Relaxed structures from a DFT study of the Σ11 (441)/(-2-25)[1-10] asymmetric tilt grain boundary in CsCl-type NiAl

They can include metastable forms and reference structures, such as a clean host or a free molecule. Learned potentials proposed many of the starting structures, and made any amorphous part.

One form of the boundary (50 Al and 50 Ni atoms), relaxed in r2SCAN:
100
Lattice="4.05 0 0 2.025 11.6327 -0.0052 0 -5.0517 25.6443" pbc="T T T"
Ni 2.025 0 0
Al 2.025 10.2 0.286
Ni 4.05 8.775 0.54
Al 2.025 7.374 0.792
Ni 4.05 5.988 1.017
Al 2.025 4.598 1.239
Ni 4.05 3.202 1.454
Al 2.025 1.796 1.72
Ni 4.05 0.396 1.944
Al 4.05 10.563 2.245
Ni 2.025 9.124 2.543
Al 4.05 7.729 2.79
Ni 2.025 6.307 3.095
Al 4.05 4.933 3.216
Ni 2.025 3.592 3.527
Al 4.05 2.151 3.646
Ni 2.025 0.728 3.977
Al 4.05 -0.663 4.097
Ni 4.05 9.476 4.549
Al 2.025 8.028 4.816
Ni 4.05 6.597 4.965
Ni 4.05 3.841 5.354
Al 2.025 5.335 5.643
Ni 4.05 1.099 5.757
Al 2.025 2.481 5.762
Ni 2.025 9.971 6.152
Al 2.025 -0.284 6.391
Al 4.05 8.205 6.86
Ni 4.05 5.507 7.258
Al 4.05 2.812 7.557
Ni 4.05 0.252 8.001
Ni 2.025 7.066 8.196
Al 2.025 9.497 8.339
Al 2.025 4.567 8.411
Ni 2.025 2.03 8.711
Al 2.025 -0.402 9.201
Ni 4.05 8.678 9.378
Al 4.05 6.302 9.495
Ni 4.05 3.868 9.71
Al 4.05 1.393 10.104
Ni 4.05 -1.067 10.44
Al 2.025 8.021 10.586
Ni 2.025 5.558 10.751
Al 2.025 3.115 11.005
Ni 2.025 0.684 11.429
Al 2.025 -1.824 11.615
Ni 4.05 7.305 11.763
Al 4.05 4.844 12.002
Ni 4.05 2.427 12.341
Al 4.05 -0.034 12.64
Ni 2.025 9.101 12.816
Al 2.025 6.603 13.002
Ni 2.025 4.143 13.301
Al 2.025 1.725 13.64
Ni 2.025 -0.736 13.879
Al 4.05 8.394 14.027
Ni 4.05 5.885 14.213
Al 4.05 3.455 14.637
Ni 4.05 1.011 14.891
Al 4.05 -1.452 15.056
Ni 2.025 7.637 15.202
Al 2.025 5.176 15.538
Ni 2.025 2.702 15.932
Al 2.025 0.267 16.147
Ni 2.025 -2.109 16.264
Al 4.05 6.972 16.441
Ni 4.05 4.539 16.931
Al 4.05 2.003 17.231
Al 4.05 -2.928 17.303
Ni 4.05 -0.497 17.446
Ni 2.025 6.317 17.641
Al 2.025 3.757 18.085
Ni 2.025 1.063 18.384
Al 2.025 -1.635 18.782
Al 4.05 6.853 19.251
Ni 4.05 -3.402 19.49
Al 4.05 4.089 19.88
Ni 2.025 5.47 19.885
Al 4.05 1.234 19.999
Ni 2.025 2.728 20.288
Ni 2.025 -0.028 20.677
Al 4.05 -1.458 20.826
Ni 2.025 -2.906 21.093
Al 2.025 7.233 21.545
Ni 4.05 5.842 21.665
Al 2.025 4.418 21.996
Ni 4.05 2.977 22.115
Al 2.025 1.637 22.426
Ni 4.05 0.262 22.547
Al 2.025 -1.16 22.852
Ni 4.05 -2.555 23.099
Al 2.025 -3.994 23.397
Ni 2.025 6.174 23.698
Al 4.05 4.773 23.922
Ni 2.025 3.367 24.188
Al 4.05 1.972 24.403
Ni 2.025 0.582 24.625
Al 4.05 -0.805 24.85
Ni 2.025 -2.205 25.102
Al 4.05 -3.631 25.356

One form of the boundary (100 Al and 100 Ni atoms), relaxed in r2SCAN:
200
Lattice="8.0999 0 0.0057 -2.025 11.6327 0.0039 2.0069 -0.3424 25.6555" pbc="T T T"
Al -1.012 5.816 0
Ni 5.062 4.406 0.237
Ni 1.013 4.415 0.27
Al 3.038 3.012 0.519
Al 7.086 3.014 0.522
Ni 1.012 1.612 0.723
Ni 5.063 1.613 0.724
Al 3.037 0.204 1.001
Al 7.088 0.201 1.004
Ni -1.015 10.419 1.211
Ni 3.04 10.427 1.22
Al 1.014 8.99 1.497
Al 5.061 8.977 1.493
Ni -1.004 7.547 1.771
Ni 3.029 7.548 1.773
Al 1.014 6.133 2.027
Al 5.061 6.147 1.981
Ni 3.034 4.728 2.346
Ni 7.091 4.734 2.343
Al 1.012 3.349 2.498
Al 5.063 3.343 2.503
Ni 3.035 1.977 2.84
Ni 7.09 1.978 2.842
Al 1.01 0.564 2.907
Al 5.065 0.57 2.912
Ni 1.013 10.846 3.238
Ni 5.062 10.82 3.238
Al -1.012 9.365 3.353
Al 3.036 9.369 3.357
Ni 1.013 7.889 3.73
Ni 5.062 7.872 3.733
Al 3.016 6.458 4.052
Al 7.109 6.457 4.05
Ni 5.062 5.106 4.182
Ni 1.013 4.969 4.341
Ni 1.011 2.244 4.623
Ni 5.063 2.19 4.658
Al 3.135 3.707 4.777
Al 6.99 3.706 4.777
Ni -1.015 11.098 4.999
Ni 3.04 11.106 5.012
Al 3.026 0.954 5.286
Al 7.098 0.952 5.287
Ni -1.013 8.397 5.433
Ni 3.037 8.403 5.438
Al 1.011 9.728 5.455
Al 5.063 9.71 5.465
Al 5.063 6.838 6.017
Al 1.012 6.924 6.018
Ni 5.062 3.949 6.47
Al 1.012 3.615 6.552
Ni 1.012 1.06 6.888
Ni 5.062 1.103 6.886
Al -1.013 10.107 7.194
Al 3.038 10.119 7.196
Al 3.147 5.141 7.527
Al 6.979 5.143 7.527
Ni 3.065 2.694 7.634
Ni 7.06 2.697 7.635
Ni 3.04 7.518 7.58
Ni 7.085 7.518 7.578
Al 3.04 0.205 8.019
Al 7.084 0.209 8.022
Ni 1.015 9.281 8.272
Ni 5.059 9.293 8.284
Al 1.013 6.834 8.682
Al 5.062 6.859 8.713
Ni 1.012 4.394 8.831
Ni 5.063 4.391 8.929
Al 1.012 1.989 9.038
Al 5.063 2.006 9.041
Ni -1.012 11.175 9.322
Ni 3.037 11.183 9.327
Al 3.036 8.676 9.649
Al 7.088 8.676 9.647
Ni 3.035 6.151 9.864
Ni 7.09 6.156 9.865
Al 3.03 3.691 10.033
Al 7.095 3.695 10.035
Ni 3.038 1.241 10.302
Ni 7.086 1.248 10.308
Al 1.013 10.414 10.555
Al 5.062 10.422 10.559
Ni 1.012 7.961 10.874
Ni 5.063 7.982 10.896
Al 1.012 5.469 11.096
Al 5.062 5.479 11.114
Ni 1.012 2.996 11.284
Ni 5.063 3.001 11.3
Al 1.012 0.541 11.567
Al 5.062 0.541 11.569
Ni 3.037 9.714 11.859
Ni 7.087 9.72 11.85
Al 3.036 7.238 12.104
Al 7.089 7.243 12.108
Ni 3.033 4.76 12.292
Ni 7.091 4.767 12.294
Al 3.035 2.286 12.542
Al 7.089 2.295 12.552
Ni 3.037 -0.171 12.821
Ni 7.088 -0.159 12.829
Al 1.01 9.007 13.103
Al 5.064 9.016 13.112
Ni 1.008 6.535 13.36
Ni 5.066 6.542 13.363
Al 1.011 4.059 13.546
Al 5.064 4.064 13.55
Ni 1.012 1.582 13.804
Ni 5.062 1.588 13.795
Al 3.037 10.761 14.086
Al 7.087 10.761 14.087
Ni 3.037 8.301 14.354
Ni 7.088 8.306 14.371
Al 3.037 5.823 14.54
Al 7.087 5.833 14.558
Ni 3.037 3.32 14.758
Ni 7.088 3.341 14.78
Al 3.038 0.88 15.095
Al 7.087 0.888 15.099
Ni 1.013 10.054 15.346
Ni 5.062 10.061 15.352
Al 1.005 7.607 15.619
Al 5.07 7.611 15.621
Ni 1.01 5.146 15.79
Ni 5.065 5.151 15.79
Al 1.012 2.626 16.007
Al 5.063 2.626 16.005
Ni 5.063 0.119 16.327
Ni 9.112 0.127 16.332
Al 3.037 9.296 16.614
Al 7.088 9.313 16.616
Ni 3.037 6.911 16.726
Ni 7.087 6.908 16.823
Al 3.038 4.443 16.942
Al 7.087 4.468 16.972
Ni 3.04 2.009 17.371
Ni 7.085 2.021 17.382
Al 1.016 11.093 17.632
Al 5.06 11.097 17.635
Ni 1.04 8.605 18.019
Ni 5.035 8.608 18.021
Ni 1.015 3.784 18.076
Ni 5.06 3.784 18.075
Al 1.121 6.159 18.127
Al 4.953 6.161 18.127
Al 5.062 1.183 18.459
Al 9.113 1.194 18.46
Ni 3.038 10.199 18.768
Ni 7.087 10.242 18.766
Al 7.087 7.687 19.102
Ni 3.038 7.353 19.184
Al 7.088 4.378 19.636
Al 3.037 4.464 19.637
Al 3.037 1.592 20.189
Al 7.088 1.574 20.2
Ni 5.063 2.899 20.217
Ni 9.113 2.905 20.221
Al 5.073 10.348 20.368
Al 1.002 10.35 20.367
Ni 5.06 0.195 20.643
Ni 9.115 0.204 20.655
Al 1.11 7.596 20.877
Al 4.965 7.595 20.877
Ni 3.037 9.112 20.996
Ni 7.088 9.058 21.031
Ni 7.087 6.333 21.314
Ni 3.037 6.196 21.472
Al 0.991 4.845 21.604
Al 5.084 4.844 21.602
Ni 3.038 3.43 21.921
Ni 7.087 3.413 21.925
Al 5.063 1.933 22.297
Al 9.111 1.937 22.301
Ni 3.038 0.482 22.416
Ni 7.087 0.456 22.417
Al 3.034 10.732 22.742
Al 7.09 10.738 22.747
Ni 1.01 9.324 22.812
Ni 5.065 9.324 22.814
Al 3.037 7.959 23.151
Al 7.088 7.953 23.156
Ni 1.009 6.568 23.311
Ni 5.066 6.574 23.308
Al 7.086 5.169 23.627
Al 3.038 5.155 23.673
Ni 5.071 3.754 23.881
Ni 9.103 3.755 23.883
Al 3.039 2.325 24.162
Al 7.086 2.312 24.157
Ni 5.06 0.875 24.434
Ni 9.115 0.882 24.443
Al 1.012 11.101 24.651
Al 5.063 11.098 24.653
Ni 3.037 9.689 24.93
Ni 7.088 9.69 24.931
Al 1.013 8.288 25.132
Al 5.061 8.29 25.135
Ni 3.038 6.896 25.417
Ni 7.087 6.887 25.384
Al 5.044 5.474 25.655

One form of the boundary (50 Al and 50 Ni atoms), relaxed in r2SCAN:
100
Lattice="4.05 0 0 2.025 11.6327 -0.0056 2.025 2.3168 25.6567" pbc="T T T"
Ni 2.025 0 0
Al 2.025 10.219 0.269
Ni 4.05 8.814 0.516
Al 2.025 7.408 0.773
Ni 4.05 6.002 0.981
Al 2.025 4.596 1.255
Ni 4.05 3.2 1.457
Al 2.025 1.755 1.736
Ni 4.05 0.327 2.028
Al 4.05 10.563 2.267
Ni 2.025 9.14 2.586
Al 4.05 7.755 2.723
Ni 2.025 6.412 3.05
Al 4.05 4.962 3.167
Ni 2.025 3.535 3.502
Al 4.05 2.15 3.602
Ni 2.025 0.664 4.049
Al 6.075 10.857 4.301
Ni 4.05 9.43 4.453
Ni 4.05 6.663 4.865
Al 2.025 8.166 5.154
Ni 4.05 3.91 5.274
Al 2.025 5.299 5.282
Ni 4.05 1.154 5.655
Al 2.025 2.527 5.896
Al 4.05 11.014 6.359
Ni 4.05 8.338 6.758
Al 4.05 5.631 7.072
Ni 4.05 3.061 7.512
Ni 6.075 9.871 7.707
Al 6.075 12.301 7.832
Al 2.025 7.381 7.926
Ni 2.025 4.853 8.236
Al 2.025 2.404 8.697
Ni 4.05 11.477 8.879
Al 4.05 9.1 9.014
Ni 4.05 6.671 9.235
Al 4.05 4.206 9.611
Ni 4.05 1.743 9.932
Al 6.075 10.819 10.086
Ni 6.075 8.359 10.281
Al 2.025 5.927 10.534
Ni 2.025 3.494 10.905
Al 4.05 12.614 11.097
Ni 4.05 10.12 11.281
Al 4.05 7.658 11.542
Ni 4.05 5.213 11.868
Al 4.05 2.762 12.135
Ni 6.075 11.911 12.295
Al 6.075 9.411 12.535
Ni 2.025 6.969 12.829
Al 2.025 4.526 13.123
Ni 2.025 2.026 13.363
Al 4.05 11.175 13.523
Ni 4.05 8.724 13.789
Al 4.05 6.279 14.116
Ni 4.05 3.817 14.377
Al 4.05 1.323 14.561
Ni 6.075 10.443 14.753
Al 6.075 8.01 15.124
Ni 2.025 5.578 15.377
Al 2.025 3.118 15.572
Ni 4.05 12.194 15.726
Al 4.05 9.731 16.047
Ni 4.05 7.266 16.422
Al 4.05 4.837 16.644
Ni 4.05 2.46 16.779
Al 6.075 11.533 16.961
Ni 6.075 9.084 17.422
Al 6.075 6.556 17.732
Al 2.025 1.637 17.826
Ni 2.025 4.066 17.95
Ni 4.05 10.876 18.146
Al 4.05 8.306 18.586
Ni 4.05 5.599 18.9
Al 4.05 2.924 19.299
Al 6.075 11.41 19.762
Ni 4.05 12.783 20.003
Al 6.075 8.638 20.376
Ni 4.05 10.027 20.384
Al 6.075 5.771 20.504
Ni 4.05 7.274 20.793
Ni 4.05 4.507 21.205
Al 2.025 3.08 21.357
Ni 6.075 13.274 21.609
Al 4.05 11.787 22.056
Ni 6.075 10.402 22.155
Al 4.05 8.975 22.491
Ni 6.075 7.525 22.607
Al 4.05 6.182 22.935
Ni 6.075 4.797 23.072
Al 4.05 3.374 23.391
Ni 4.05 13.61 23.63
Al 6.075 12.182 23.922
Ni 4.05 10.737 24.201
Al 6.075 9.342 24.403
Ni 4.05 7.935 24.676
Al 6.075 6.529 24.885
Ni 4.05 5.123 25.142
Al 6.075 3.718 25.389

One form of the boundary (50 Al and 50 Ni atoms), relaxed in r2SCAN:
100
Lattice="4.05 0 0 2.025 11.6326 -0.0136 2.025 5.3394 25.5537" pbc="T T T"
Ni 3.037 5.816 0
Al 1.012 4.395 0.281
Ni 3.037 2.967 0.544
Al 1.012 1.567 0.822
Ni 5.062 11.808 0.984
Al 3.037 10.426 1.242
Ni 5.062 9.039 1.414
Al 3.037 7.606 1.702
Ni 5.062 6.162 2.007
Al 3.037 4.752 2.246
Ni 1.012 3.317 2.59
Al 3.037 1.916 2.759
Al 5.062 10.757 3.176
Ni 3.037 12.17 3.161
Ni 3.037 9.424 3.491
Al 5.062 7.98 3.564
Ni 3.037 6.526 3.949
Al 5.062 5.032 4.315
Ni 3.037 3.649 4.403
Ni 5.062 12.417 4.882
Al 1.012 2.328 5.067
Ni 5.062 9.642 5.269
Ni 5.062 6.962 5.623
Al 3.037 8.38 5.712
Al 3.037 11.15 5.762
Al 3.037 5.758 6.311
Ni 3.037 3.454 6.8
Al 5.062 12.812 7.158
Ni 5.062 10.522 7.46
Al 5.062 8.064 7.613
Ni 5.062 5.506 7.769
Al 1.012 2.994 8.016
Ni 3.037 12.123 8.386
Al 3.037 9.71 8.547
Ni 3.037 7.2 8.702
Al 3.037 4.737 8.946
Ni 3.037 2.284 9.274
Al 5.062 11.471 9.642
Ni 5.062 9.019 9.817
Al 5.062 6.537 9.99
Ni 5.062 4.098 10.231
Al 3.037 13.245 10.559
Ni 3.037 10.759 10.855
Al 3.037 8.292 11.023
Ni 3.037 5.824 11.221
Al 3.037 3.367 11.503
Ni 5.062 12.55 11.814
Al 5.062 10.059 12.082
Ni 5.062 7.582 12.237
Al 5.062 5.116 12.487
Ni 3.037 14.287 12.766
Al 3.037 11.826 13.072
Ni 3.037 9.36 13.323
Al 3.037 6.884 13.478
Ni 3.037 4.392 13.746
Al 5.062 13.575 14.057
Ni 5.062 11.118 14.339
Al 5.062 8.65 14.537
Ni 5.062 6.183 14.705
Al 5.062 3.697 15.001
Ni 3.037 12.844 15.329
Al 3.037 10.406 15.57
Ni 3.037 7.923 15.743
Al 3.037 5.471 15.918
Ni 5.062 14.658 16.286
Al 5.062 12.205 16.614
Ni 5.062 9.742 16.858
Al 5.062 7.232 17.013
Ni 5.062 4.82 17.174
Al 7.087 13.948 17.544
Ni 3.037 11.436 17.791
Al 3.037 8.878 17.947
Ni 3.037 6.42 18.1
Al 3.037 4.13 18.402
Ni 5.062 13.488 18.759
Al 5.062 11.184 19.249
Al 5.062 5.793 19.797
Al 5.062 8.562 19.848
Ni 3.037 9.98 19.937
Ni 3.037 7.3 20.291
Al 7.087 14.614 20.493
Ni 3.037 4.525 20.678
Al 3.037 11.91 21.245
Ni 5.062 13.293 21.157
Ni 5.062 10.416 21.611
Al 3.037 8.962 21.996
Ni 5.062 7.518 22.069
Ni 5.062 4.772 22.399
Al 3.037 6.185 22.383
Al 5.062 15.026 22.801
Ni 7.087 13.625 22.97
Al 5.062 12.19 23.314
Ni 3.037 10.781 23.553
Al 5.062 9.336 23.858
Ni 3.037 7.903 24.146
Al 5.062 6.516 24.318
Ni 3.037 5.135 24.576
Al 7.087 15.375 24.738
Ni 5.062 13.975 25.016
Al 7.087 12.547 25.279

One form of the boundary (102 Al and 102 Ni atoms), relaxed in r2SCAN:
204
Lattice="8.0999 0 0.0017 2.025 11.6327 0.002 2.0191 1.4838 26.1213" pbc="T T T"
Ni 2.024 0 0.008
Al 2.025 10.189 0.294
Al 6.075 10.19 0.298
Ni 4.05 8.763 0.567
Ni 8.1 8.765 0.555
Al 2.026 7.374 0.791
Al 6.074 7.374 0.798
Ni 4.049 5.984 1.007
Ni 8.101 5.986 1.028
Al 2.023 4.598 1.25
Al 6.076 4.596 1.251
Ni 4.045 3.214 1.439
Ni 8.104 3.216 1.448
Al 2.024 1.795 1.7
Al 6.075 1.806 1.68
Ni 4.052 0.396 1.926
Ni 8.098 0.393 1.928
Al 8.099 10.575 2.236
Al 4.05 10.57 2.251
Ni 2.019 9.109 2.567
Ni 6.08 9.104 2.572
Al 4.049 7.724 2.814
Al 8.1 7.714 2.806
Ni 2.021 6.341 3.09
Ni 6.078 6.339 3.099
Al 4.048 4.918 3.211
Al 8.101 4.936 3.239
Ni 2.021 3.526 3.538
Ni 6.079 3.54 3.534
Al 4.047 2.15 3.615
Al 8.102 2.15 3.62
Ni 6.075 0.806 3.934
Ni 2.024 0.771 3.983
Al 6.085 10.974 4.085
Al 10.114 10.971 4.087
Ni 8.098 9.448 4.476
Ni 4.05 9.524 4.5
Ni 4.049 6.51 4.989
Al 2.114 8.025 4.953
Al 5.984 8.026 4.96
Ni 8.099 6.633 5.058
Ni 4.048 3.812 5.354
Ni 8.101 3.816 5.358
Al 2.01 5.246 5.354
Al 6.089 5.248 5.359
Ni 4.043 1.1 5.726
Ni 8.108 1.093 5.729
Al 2.024 2.525 6.004
Al 6.076 2.538 5.997
Ni 10.102 10.049 6.175
Ni 6.099 10.057 6.175
Al 8.101 11.349 6.174
Al 4.049 11.239 6.287
Al 8.1 8.566 6.769
Ni 4.047 8.291 6.88
Al 4.047 5.344 7.225
Al 8.101 5.326 7.252
Ni 4.05 2.78 7.624
Ni 8.1 2.774 7.625
Al 6.088 11.854 7.928
Al 10.112 11.853 7.932
Al 2.07 6.983 8.208
Al 6.029 6.98 8.204
Ni 6.126 9.331 8.332
Ni 10.073 9.335 8.336
Ni 2.028 4.5 8.43
Ni 6.071 4.5 8.424
Al 2.025 1.976 8.775
Al 6.075 1.983 8.779
Ni 4.051 11.075 9.047
Ni 8.098 11.073 9.075
Al 4.049 8.647 9.336
Ni 4.05 6.182 9.517
Ni 8.1 6.187 9.532
Al 8.099 8.636 9.459
Al 4.05 3.768 9.779
Al 8.099 3.768 9.779
Ni 4.051 1.317 10.041
Ni 8.099 1.322 10.047
Al 6.074 10.456 10.395
Al 10.126 10.46 10.398
Ni 6.062 7.935 10.591
Ni 10.137 7.94 10.595
Al 2.028 5.5 10.771
Al 6.072 5.499 10.77
Ni 2.023 3.05 11.04
Ni 6.077 3.051 11.044
Al 4.049 12.202 11.29
Al 8.101 12.211 11.298
Ni 4.05 9.734 11.592
Ni 8.1 9.761 11.639
Al 4.05 7.246 11.818
Al 8.1 7.251 11.834
Ni 4.049 4.769 12.041
Ni 8.1 4.784 12.025
Al 4.049 2.317 12.281
Al 8.1 2.329 12.297
Ni 6.074 11.507 12.572
Ni 10.126 11.517 12.578
Al 6.07 9.02 12.834
Al 10.13 9.023 12.836
Ni 2.025 6.56 13.06
Ni 6.075 6.56 13.06
Al 2.019 4.097 13.285
Al 6.08 4.1 13.287
Ni 2.024 1.603 13.543
Ni 6.076 1.613 13.549
Al 4.049 10.791 13.823
Al 8.1 10.803 13.84
Ni 4.05 8.336 14.096
Ni 8.1 8.351 14.08
Al 4.05 5.869 14.287
Al 8.1 5.873 14.303
Ni 4.049 3.359 14.482
Ni 8.1 3.386 14.528
Al 4.049 0.909 14.823
Al 8.1 0.918 14.831
Ni 6.073 10.069 15.077
Ni 10.127 10.07 15.081
Al 10.122 7.62 15.35
Al 6.078 7.621 15.351
Ni 2.013 5.18 15.526
Ni 6.087 5.185 15.53
Al 2.024 2.66 15.722
Al 6.076 2.664 15.725
Ni 4.051 11.798 16.073
Ni 8.098 11.803 16.079
Al 4.05 9.352 16.342
Al 8.099 9.352 16.341
Ni 4.05 6.933 16.589
Ni 8.1 6.938 16.603
Al 4.05 4.484 16.662
Al 8.1 4.473 16.785
Ni 4.051 2.047 17.046
Ni 8.098 2.045 17.074
Al 6.075 11.137 17.342
Al 10.125 11.143 17.346
Ni 6.079 8.62 17.697
Ni 10.121 8.62 17.691
Ni 2.077 3.785 17.785
Ni 6.024 3.789 17.788
Al 6.121 6.14 17.917
Al 10.079 6.137 17.913
Al 2.038 1.267 18.188
Al 6.062 1.266 18.193
Ni 4.05 10.346 18.495
Ni 8.1 10.34 18.497
Al 4.048 7.794 18.869
Al 8.102 7.776 18.896
Ni 8.102 4.829 19.24
Al 4.049 4.554 19.352
Al 8.101 1.881 19.834
Al 4.048 1.771 19.946
Ni 2.047 3.071 19.945
Ni 6.051 3.063 19.945
Al 6.074 10.582 20.123
Al 10.126 10.595 20.117
Ni 4.042 12.027 20.391
Ni 8.107 12.02 20.395
Al 6.061 7.872 20.762
Al 10.139 7.874 20.767
Ni 4.048 9.304 20.763
Ni 8.102 9.308 20.767
Ni 4.051 6.487 21.063
Ni 8.101 6.61 21.132
Al 6.166 5.094 21.161
Al 10.036 5.095 21.167
Ni 8.099 3.596 21.621
Ni 4.051 3.672 21.645
Al 2.036 2.149 22.033
Al 6.064 2.146 22.035
Ni 10.125 12.349 22.138
Ni 6.074 12.314 22.186
Al 4.048 10.97 22.5
Al 8.102 10.97 22.505
Ni 6.071 9.58 22.587
Ni 10.129 9.593 22.583
Al 4.048 8.184 22.882
Al 8.102 8.202 22.91
Ni 6.072 6.781 23.022
Ni 10.128 6.779 23.031
Al 4.049 5.406 23.314
Al 8.1 5.396 23.307
Ni 6.07 4.016 23.548
Ni 10.13 4.011 23.554
Al 4.051 2.545 23.885
Al 8.099 2.55 23.869
Ni 4.052 12.727 24.193
Ni 8.098 12.724 24.195
Al 6.074 11.314 24.441
Al 10.126 11.325 24.421
Ni 4.045 9.903 24.672
Ni 8.105 9.905 24.682
Al 6.073 8.524 24.869
Al 10.126 8.522 24.871
Ni 4.049 7.134 25.093
Ni 8.101 7.136 25.114
Al 6.076 5.746 25.323
Al 10.124 5.746 25.33
Ni 4.05 4.355 25.566
Ni 8.1 4.357 25.554
Al 6.075 2.93 25.823
Al 10.124 2.931 25.826
Ni 8.1 1.487 26.11
